Relaxed point defects in Ni7PdSi8 (P-1)

Each is one defect in a periodic cell, named by the atoms that it adds and removes. Nearby atoms may have rearranged, and its site needn't be the most stable one. Unless it was free, the lattice is the bulk crystal's, which may come from another functional.

One interstitial H atom (HNi28Pd4Si32), relaxed in PBEsol with the lattice free:
65
Lattice="-4.132 3.8024 6.7645 8.2668 -7.5825 -0.0182 2.8435 11.4115 6.7648" pbc="T T T"
Si 4.314 -2.785 0.843
Ni 1.322 -1.143 0.834
Ni 5.437 -4.969 0.861
Si 0.251 0.95 0.866
Si 2.834 -0.356 2.528
Ni 0.944 2.565 2.513
Si 6.994 -4.211 2.559
Ni 5.047 -1.197 2.554
Ni 5.438 -4.943 4.203
Si 4.409 -2.833 4.163
Ni 6.702 -2.602 4.177
Ni 1.314 -1.158 4.172
Ni 8.939 -1.152 4.171
Si 4.747 0.426 4.16
Si 0.291 1.014 4.202
Si 7.896 1.019 4.215
Ni 2.541 1.237 4.198
Ni 4.802 2.667 4.191
Si 0.672 4.15 4.183
Si 3.765 4.762 4.161
Si 2.741 -0.377 5.837
Si 2.104 7.199 5.846
Pd 5.088 -1.208 5.89
Si 7.437 -0.998 5.888
Ni 6.296 1.194 5.857
Ni 0.936 2.603 5.884
Ni 8.494 2.62 5.88
Si 3.23 2.852 5.858
Si -1.182 3.511 5.905
Si 6.291 3.468 5.893
Ni 2.155 4.934 5.889
Pd 4.449 6.399 5.897
Si 4.867 0.417 7.636
Pd 2.525 1.234 7.596
Ni 4.812 2.685 7.602
Si 0.68 4.153 7.615
Si 8.256 4.176 7.586
Si 3.743 4.769 7.632
Ni -1.571 4.984 7.607
Ni 6.04 5.014 7.605
Ni 0.665 6.423 7.627
Si -0.476 8.61 7.595
Pd 1.878 8.827 7.587
Si 4.215 7.981 7.678
Si 3.2 2.857 9.331
Si 6.311 3.462 9.278
Ni 2.162 4.953 9.3
Ni 4.425 6.375 9.302
Si -0.933 6.586 9.271
Si 6.681 6.596 9.272
Si 2.211 7.195 9.331
Ni -1.968 8.765 9.311
Ni 5.649 8.775 9.314
Ni 0.261 10.196 9.296
Si 2.547 10.45 9.331
Ni 1.513 12.545 9.298
Ni 1.915 8.813 10.94
Si -0.037 11.793 10.9
Ni 6.023 5.044 10.965
Si 4.119 7.975 10.96
Si 6.605 6.706 12.603
Ni 5.612 8.774 12.645
Ni 1.555 12.6 12.632
Si 2.67 10.383 12.66
H 0.222 13.581 12.679
